Relaxed structures: amorphous Ca38B37Si25 oxide

A learned potential made each cell by melting and quenching, and DFT then relaxed it at 0 K.

A cell of the glass, with its volume free (B16Ca16O60Si10), relaxed in r2SCAN+rVV10:
102
Lattice="10.902 0 0 0 10.902 0 0 0 10.902" pbc="T T T"
O 2.358 1.982 0.006
O 0.317 6.629 0.048
O 6.788 8.198 0.031
Si 1.42 3.268 0.149
Si 9.4 3.042 0.333
O 6.809 3.592 0.3
O 7.214 0.177 0.644
O 0.034 2.635 0.654
O 4.489 3.951 0.707
O 2.625 6.711 0.651
Si 3.638 7.97 0.986
B 10.506 6.378 1.222
B 6.414 7.866 1.309
O 1.883 4.211 1.386
O 9.442 7.147 1.437
O 5.075 7.265 1.353
Ca 4.025 1.943 1.635
O 8.572 2.806 1.731
B 7.137 3.183 1.666
Ca 9.154 9.474 2.026
O 6.309 2.075 2.12
Si 6.584 0.48 2.175
O 10.896 5.455 2.193
O 5.117 10.744 2.337
B 1.093 4.659 2.403
Ca 4.426 5.273 2.447
O 3.043 8.586 2.374
O 7.094 8.029 2.455
O 10.574 0.303 2.56
O 6.905 4.279 2.626
B 0.894 0.549 2.689
O 2.14 0.761 2.833
O 7.683 0.015 3.256
O 3.657 3.382 3.403
B 2.453 7.742 3.385
Ca 8.682 6.216 3.61
O 1.409 4.263 3.668
O 3.064 6.641 3.805
B 6.431 4.158 3.928
O 1.348 8.388 3.877
B 2.511 3.426 4.037
O 9.574 8.617 4.046
Ca 3.594 10.259 4.018
Ca 8.855 1.879 4.154
O 5.885 5.287 4.391
Ca 7.293 8.956 4.573
O 6.499 2.963 4.688
Si 10.886 7.984 4.741
O 10.681 6.414 4.842
O 10.863 2.211 4.855
O 8.865 4.201 5.017
O 2.247 2.728 5.203
B 1.123 1.791 5.349
O 5.098 8.555 5.421
Ca 0.237 4.436 5.711
Ca 4.436 6.296 5.654
O 7.87 7.132 5.79
O 1.437 0.734 6.104
O 4.199 10.854 6.13
B 8.447 4.521 6.235
O 0.369 8.663 6.181
Si 6.06 3.165 6.281
O 6.797 10.207 6.521
O 4.62 3.731 6.569
Si 5.197 9.679 6.595
O 8.869 0.99 6.784
O 7.276 4.124 6.865
Ca 3.355 1.812 7.006
O 6.302 1.772 7.135
O 9.239 5.309 7.115
Si 8.53 6.841 7.2
Si 7.44 0.591 7.327
B 10.753 8.712 7.443
O 1.737 5.226 7.637
O 0.66 3.13 7.743
O 3.532 6.839 7.651
O 9.675 7.876 7.79
Ca 0.061 0.879 7.854
O 4.959 9.224 8.129
B 2.437 6.305 8.179
B 1.241 4.129 8.387
O 0.381 9.524 8.359
O 7.564 6.747 8.505
Ca 2.628 9.324 8.571
O 7.434 0.133 8.941
O 2.445 0.736 8.862
Ca 7.688 4.451 9.148
Ca 5.409 7.089 9.206
O 1.9 6.974 9.289
O 1.497 4.207 9.743
O 5.596 4.971 9.733
B 3.093 1.227 9.954
Ca 8.986 7.822 10.095
O 8.93 1.83 10.169
Ca 5.546 10.167 10.17
Si 8.335 0.324 10.333
O 4.381 1.071 10.279
O 9.36 4.468 10.547
B 1.627 6.688 10.602
O 3.727 8.899 10.608
O 9.337 10.023 10.595
B 5.552 4.171 10.835

A cell of the glass, with its volume free (B14Ca15O56Si10), relaxed in r2SCAN+rVV10:
95
Lattice="10.6874 0 0 0 10.6874 0 0 0 10.6874" pbc="T T T"
O 0.04 4.658 0.085
Si 8.7 1.019 0.156
Ca 9.416 6.647 0.187
Ca 5.402 0.17 0.509
O 2.401 4.689 0.52
O 7.836 5.141 0.607
O 7.673 8.091 0.672
O 9.806 10.673 0.69
O 2.913 1.5 0.816
B 2.832 5.947 0.978
O 5.639 2.326 1.406
O 3.178 9.149 1.506
O 8.349 1.908 1.599
B 6.93 4.906 1.565
O 5.67 5.421 1.603
Ca 9.751 3.924 1.989
B 1.944 9.319 2.097
Ca 4.051 3.834 2.159
O 3.169 6.087 2.236
Si 7.682 8.586 2.184
Si 2.084 1.444 2.258
O 0.772 2.34 2.33
Si 6.947 2.448 2.292
O 1.124 8.254 2.303
O 6.789 10.015 2.39
O 9.967 6.272 2.459
O 1.572 10.574 2.456
O 7.302 4.016 2.643
O 9.271 8.801 2.642
Si 10.445 7.698 2.996
Ca 9.854 0.475 3.133
O 6.99 7.571 3.22
O 3.108 1.997 3.392
Ca 4.911 6.712 3.434
O 6.637 1.633 3.694
Si 6.782 10.675 3.936
O 9.646 2.909 4.102
O 4.599 4.427 4.365
O 10.472 7.672 4.613
O 8.133 10.338 4.626
O 5.264 10.43 4.611
Ca 1.197 2.777 4.678
Ca 8.246 6.641 4.81
O 0.702 0.591 4.868
O 4.097 8.378 5.005
B 4.151 9.755 5.072
Ca 4.771 2.095 5.225
O 2.047 7.114 5.209
B 5.55 4.825 5.27
O 6.002 6.115 5.381
Si 9.271 3.22 5.622
O 3.115 10.478 5.608
B 0.752 7.605 5.685
O 8.375 4.621 5.833
B 3.157 7.591 5.834
Si 1.453 10.414 5.949
O 6.055 3.816 6.076
O 8.018 2.421 6.347
O 1.001 8.921 6.315
O 10.627 3.222 6.492
B 7.375 3.742 6.62
O 0.169 6.723 6.755
O 8.46 7.855 6.928
O 3.55 7.393 7.083
Ca 5.78 7.651 7.096
O 6.827 9.575 7.198
B 8.136 9.272 7.268
O 1.264 0.49 7.421
O 5.365 1.529 7.429
O 3.062 2.052 7.416
Si 9.663 7.138 7.792
O 9.108 10.042 7.759
B 1.987 1.447 8.021
O 7.482 4.019 8.048
Ca 7.508 0.983 8.08
B 4.276 1.704 8.104
B 7.58 5.349 8.385
O 8.944 5.796 8.467
Ca 1.853 7.047 8.484
O 6.583 6.202 8.588
Ca 10.114 3.696 8.67
O 1.512 4.86 8.952
O 10.347 7.81 9.079
Ca 0.039 10.132 9.325
O 1.742 1.646 9.387
O 4.111 1.487 9.504
O 9.306 1.889 9.62
O 2.14 9.163 9.695
B 2.89 1.58 10.151
O 4.811 8.791 10.245
O 7.294 0.456 10.298
B 1.309 4.717 10.27
Ca 5.998 6.882 10.592
Si 3.277 8.574 10.633
O 2.992 6.919 10.651

A cell of the glass, with its volume free (B16Ca16O60Si10), relaxed in r2SCAN+rVV10:
102
Lattice="11.0102 0 0 0 11.0102 0 0 0 11.0102" pbc="T T T"
O 4.061 5.813 -0.001
O 1.807 4.701 0.171
Si 7.555 7.319 0.236
Ca 2.609 1.028 0.252
O 3.823 3.063 0.358
O 10.839 10.094 0.428
Si 5.726 10.655 0.386
Ca 6.1 2.648 0.455
O 10.716 2.251 0.631
O 4.635 0.665 1.031
O 6.195 9.521 1.379
B 1.535 4.984 1.523
O 0.304 5.306 1.829
O 7.562 7.195 1.856
Si 10.756 9.899 1.997
Si 0.122 1.857 2.122
O 1.72 1.632 2.319
O 2.583 4.763 2.479
O 8.47 5.048 2.511
O 10.384 0.408 2.557
O 5.863 3.26 2.586
O 1.186 9.328 2.577
Ca 3.783 2.405 2.694
B 8.264 6.31 2.702
O 9.626 8.993 2.817
O 2.481 7.031 3.103
Ca 7.189 9.031 3.199
O 10.601 2.763 3.36
B 2.88 5.747 3.407
Si 1.487 8.172 3.665
Ca 10.266 5.016 3.804
O 8.741 7.004 3.88
B 9.752 8.069 3.979
Si 6.184 3.024 4.126
O 0.074 7.473 4.105
Ca 9.005 1.291 4.205
O 7.212 10.954 4.241
O 5.426 1.526 4.474
O 3.535 5.522 4.575
O 7.647 2.871 4.718
Ca 1.245 2.172 4.877
O 3.244 3.097 4.911
B 6.245 0.454 5.03
O 2.265 8.795 4.976
O 5.43 4.079 5.159
O 0.121 10.368 5.156
B 3.967 4.246 5.3
O 9.34 8.782 5.264
O 2.388 0.389 5.738
B 9.917 9.949 5.662
O 0.5 4.149 5.818
Si 1.587 10.027 5.913
O 10.06 2.325 6.181
B 10.238 3.795 6.164
O 9.22 4.647 6.231
O 5.932 0.116 6.307
Ca 3.784 7.158 6.321
Ca 4.149 1.467 6.425
O 6.023 7.354 6.372
O 9.227 10.882 6.419
O 3.687 4.643 6.758
Ca 7.18 3.547 6.894
Ca 8.394 6.835 6.99
Si 9.51 1.247 7.301
O 1.318 9.441 7.342
B 6.088 8.165 7.456
Ca 1.419 4.933 7.781
O 5.074 3.002 7.885
B 4.143 3.956 7.901
O 8.143 1.691 7.969
O 4.806 8.598 7.999
O 7.234 8.55 8.031
O 2.55 6.884 8.144
O 7.482 5.225 8.32
O 10.697 1.068 8.391
Ca 6.914 10.757 8.371
B 0.803 1.89 8.864
O 0.593 3.2 8.909
O 10.757 5.878 8.945
O 9.762 8.024 8.909
O 3.352 4.275 9.02
B 2.246 7.759 9.089
O 1.835 1.105 9.248
B 10.834 7.171 9.201
B 4.363 9.084 9.225
O 9.055 10.263 9.191
Ca 0.51 10.071 9.269
O 3.096 8.749 9.644
B 8.966 8.989 9.574
O 0.973 7.82 9.686
Si 7.631 4.823 9.846
O 5.107 10.019 9.908
O 8.278 3.431 10.312
Ca 9.063 1.196 10.412
O 6.091 4.786 10.515
Si 3.319 4.387 10.646
O 8.395 6.028 10.678
O 6.004 7.156 10.738
O 8.267 8.639 10.711
O 6.899 0.616 10.757
Ca 10.475 4.39 10.767
B 5.379 5.949 10.762

A cell of the glass, with its volume free (B14Ca15O58Si11), relaxed in r2SCAN+rVV10:
98
Lattice="10.7409 0 0 0 10.7409 0 0 0 10.7409" pbc="T T T"
O 7.312 5.758 0.13
O 10.299 6.709 0.208
O 9.29 1.054 0.395
O 0.919 2.153 0.447
O 8.833 8.51 0.407
Si 7.416 9.261 0.728
Si 6.074 6.503 0.884
O 4.894 3.226 0.979
B 9.616 7.511 1.017
B 4.324 2.032 1.132
O 6.353 8.115 1.092
O 2.33 5.688 1.182
B 1.272 9.7 1.183
O 2.654 10.41 1.167
Si 10.586 1.301 1.321
Ca 6.952 3.7 1.591
O 9.212 4.034 1.812
O 1.417 8.45 1.838
O 0.356 10.602 1.834
O 7.633 10.255 1.964
O 3.764 1.546 2.252
O 6.014 5.765 2.313
O 9.688 7.52 2.42
B 3.389 0.184 2.485
B 2.116 5.5 2.497
O 4.549 10.083 2.648
O 10.279 2.075 2.731
B 9.778 3.398 2.831
Si 0.501 7.759 3.023
O 1.13 6.275 3.24
O 2.747 4.647 3.345
Si 7.567 10.546 3.547
O 2.484 0.107 3.607
O 7.199 1.401 3.602
Ca 7.903 5.994 3.812
B 4.999 9.776 3.883
O 6.782 3.861 4.054
O 9.838 3.959 4.1
Ca 4.797 4.987 4.068
O 6.329 9.621 4.143
Ca 0.18 0.222 4.35
O 0.488 8.63 4.342
O 8.789 10.179 4.48
Si 7.01 2.473 4.832
B 2.888 10.373 4.838
O 5.988 6.849 4.878
O 4.128 9.737 4.973
Ca 1.532 4.965 5.259
Si 9.83 3.19 5.6
O 0.302 2.172 5.723
O 5.765 2.005 5.769
O 8.347 2.556 5.777
O 8.635 6.647 5.769
O 2.1 10.521 5.91
B 5.643 6.637 6.15
Ca 7.534 8.796 6.101
O 2.63 6.711 6.196
O 3.105 3.69 6.386
O 10.114 4.499 6.525
O 5.228 5.288 6.472
Ca 1.122 8.498 6.485
B 5.468 0.924 6.632
O 6.273 10.603 6.819
Si 9.429 5.961 6.99
Ca 2.148 1.767 7.232
O 5.751 7.514 7.191
Si 4.083 4.478 7.362
O 10.689 6.868 7.418
O 4.373 1.044 7.468
B 2.799 6.769 7.543
Ca 4.401 9.347 7.609
O 0.395 9.911 8.244
O 3.256 5.634 8.251
O 8.519 5.711 8.305
O 2.599 7.905 8.266
O 8.235 9.176 8.255
O 4.934 3.816 8.573
O 8.275 0.827 8.697
Ca 6.325 5.852 8.768
B 7.875 10.23 8.957
Ca 5.873 1.89 9.095
Ca 9.986 8.099 9.136
O 1.81 3.161 9.219
O 2.208 0.311 9.326
B 1.145 10.131 9.297
O 10.203 2.695 9.351
Si 8.841 1.876 9.807
B 0.791 2.668 9.886
O 4.174 9.403 9.927
O 7.686 2.936 10.135
O 7.082 10.151 10.135
Ca 9.262 4.863 10.288
Ca 3.432 4.404 10.413
Si 3.394 10.667 10.419
O 0.968 9.402 10.497
O 4.816 6.343 10.611
Ca 2.867 7.56 10.634
O 4.298 1.251 10.669

A cell of the glass, with its volume free (B16Ca16O60Si10), relaxed in r2SCAN+rVV10:
102
Lattice="10.8996 0 0 0 10.8996 0 0 0 10.8996" pbc="T T T"
Si 1.099 5.469 0.042
O 6.306 10.232 0.27
B 7.248 0.354 0.428
O 2.623 5.588 0.637
O 1.667 9.761 0.553
Si 5.332 9.076 0.804
O 4.411 1.969 1.103
B 2.719 9.226 1.139
O 3.942 9.941 1.13
O 0.224 4.881 1.335
O 8.224 0.197 1.409
Si 9.491 4.84 1.395
Ca 6.475 6.129 1.425
O 6.664 3.887 1.5
O 2.118 2.062 1.613
O 8.868 6.303 1.759
B 3.462 2.455 1.881
O 2.759 8.031 1.855
O 8.971 8.674 1.869
Si 3.036 6.422 1.963
O 5.957 8.241 1.991
O 4.452 6.044 2.537
O 0.02 7.411 2.454
B 9.413 7.461 2.517
O 0.142 1.262 2.608
B 1.182 2.119 2.618
O 9.095 3.774 2.596
Si 8.447 10.042 2.605
Si 7.433 3.482 2.824
Ca 5.524 0.736 3.135
O 3.679 3.153 3.067
B 0.574 6.359 3.127
O 1.923 6.111 3.162
O 7.199 2.13 3.593
O 7.216 10.075 3.633
O 9.694 10.521 3.586
B 10.387 0.801 3.745
O 1.364 2.988 3.681
O 7.02 4.847 3.76
O 9 7.443 3.917
B 2.665 3.431 4.012
O 4.224 9.723 4.034
O 10.699 5.762 4.119
Ca 2.473 8.393 4.288
Ca 6.029 8.315 4.416
Ca 4.786 5.147 4.532
B 9.841 6.767 4.763
B 3.586 10.691 4.818
Ca 10.219 3.627 4.885
O 10.374 1.4 4.954
O 4.293 0.924 5.097
O 2.927 4.103 5.096
B 7.325 5.151 5.095
O 2.272 10.434 5.189
Ca 8.288 0.079 5.581
O 6.823 6.273 5.586
O 3.907 7.125 5.589
O 7.994 4.12 5.793
O 9.991 6.914 6.05
B 6.977 3.175 6.295
O 5.666 3.606 6.337
O 7.028 9.105 6.345
O 7.354 1.907 6.556
Ca 0.958 0.5 6.73
Ca 5.063 1.34 7.143
Si 3.243 7.066 7.07
O 2.125 2.425 7.195
Ca 3.544 4.192 7.237
O 2.13 5.925 7.182
Ca 8.173 7.171 7.332
O 4.569 9.444 7.319
O 9.75 10.647 7.302
O 2.459 8.469 7.507
Si 6.18 9.423 7.68
B 3.255 9.604 7.766
Ca 0.268 6.783 8.076
O 4.333 6.619 8.234
O 2.78 10.713 8.325
O 6.507 10.848 8.273
O 9.322 5.527 8.422
B 2.474 2.247 8.478
O 9.813 8.515 8.506
B 9.746 9.892 8.486
O 6.46 8.073 8.632
Ca 8.333 1.288 8.726
O 7.551 3.497 8.836
O 3.751 2.449 8.945
O 10.12 3.018 9.045
Si 8.897 4.234 9.227
O 1.373 1.995 9.391
B 0.519 3.096 9.442
Si 5.385 7.071 9.403
O 9.678 10.564 9.677
O 1.098 4.288 9.815
O 5.988 5.799 10.131
Ca 5.893 3.268 10.428
O 0.574 6.832 10.354
O 4.74 8.108 10.5
Ca 2.918 0.654 10.599
O 7.162 1.466 10.633
O 8.947 4.455 10.854
Ca 10.518 8.858 10.885

A cell of the glass, with its volume free (B14Ca15O56Si10), relaxed in r2SCAN+rVV10:
95
Lattice="10.8672 0 0 0 10.8672 0 0 0 10.8672" pbc="T T T"
Ca 10.23 8.197 0.154
Ca 5.426 4.329 0.536
O 4.521 10.202 0.577
O 9.026 0.89 0.692
B 1.43 10.647 0.673
Ca 3.677 1.503 0.877
Si 8.555 2.434 0.936
O 1.789 5.342 0.996
O 0.743 9.553 1.033
Ca 4.719 7.954 1.224
O 9.941 3.225 1.413
O 9.536 6.199 1.406
O 3.398 3.685 1.471
O 6.291 6.035 1.622
O 1.849 0.636 1.672
B 2.235 4.272 1.779
O 7.309 2.426 1.983
B 7.056 6.779 2.401
O 6.807 8.158 2.4
Ca 10.582 0.013 2.628
B 9.206 5.757 2.621
O 7.135 10.707 2.555
O 4.971 1.408 2.71
O 1.38 3.846 2.815
Si 6.534 1.314 2.92
Si 10.644 3.434 2.916
O 3.779 8.747 3.077
O 9.245 9.078 3.113
Si 7.68 9.329 3.155
O 8.077 6.313 3.27
O 9.902 4.838 3.416
Ca 3.332 0.075 3.658
O 10.481 2.073 3.707
O 2.954 6.478 4.309
O 7.169 1.587 4.4
Si 3.582 7.909 4.43
O 1.086 10.416 4.383
O 7.337 9.127 4.791
Ca 9.26 7.614 5.019
B 1.25 9.26 5.054
Ca 1.912 4.865 5.189
O 5.072 10.553 5.219
O 5.029 7.882 5.263
O 2.614 8.933 5.412
O 2.93 1.601 5.599
B 6.525 1.837 5.557
O 5.424 2.618 5.594
O 0.302 8.466 5.586
Si 5.89 9.237 5.553
Ca 0.612 1.304 5.784
O 0.237 3.562 5.98
Si 3.973 2.594 6.323
O 3.512 4.091 6.554
O 9.47 0.687 6.735
O 7.169 1.455 6.738
O 9.404 5.534 6.704
B 8.573 1.633 6.832
Si 10.04 4.036 7.029
Ca 3.596 10.552 6.992
O 8.808 2.98 7.242
O 6.158 9.252 7.204
O 1.613 5.998 7.317
O 8.761 7.716 7.304
B 8.773 6.431 7.589
Ca 1.316 8.242 7.603
O 4.32 1.851 7.772
O 1.567 10.763 7.786
O 3.759 8.198 7.965
Ca 3.905 5.665 8.066
O 6.006 6.842 8.16
Ca 8.76 9.834 8.195
Si 5.327 8.315 8.271
O 10.764 4.209 8.515
Si 0.97 5.469 8.683
B 6.699 5.78 8.715
O 8.102 5.805 8.688
Ca 6.981 2.644 8.824
B 1.057 10.475 9.033
O 4.583 0.042 9.137
B 4.592 1.434 9.05
O 5.985 4.736 9.125
O 0.077 9.516 9.092
O 7.856 0.688 9.467
O 0.148 6.586 9.486
O 2.24 4.919 9.574
O 5.562 8.861 9.796
O 4.977 2.251 10.034
O 1.654 0.171 10.187
B 4.902 10.041 10.205
B 8.425 0.056 10.537
Ca 9.642 4.915 10.521
O 8.041 3.373 10.61
O 8.568 9.592 10.577
B 2.667 5.526 10.792
O 3.836 6.165 10.779
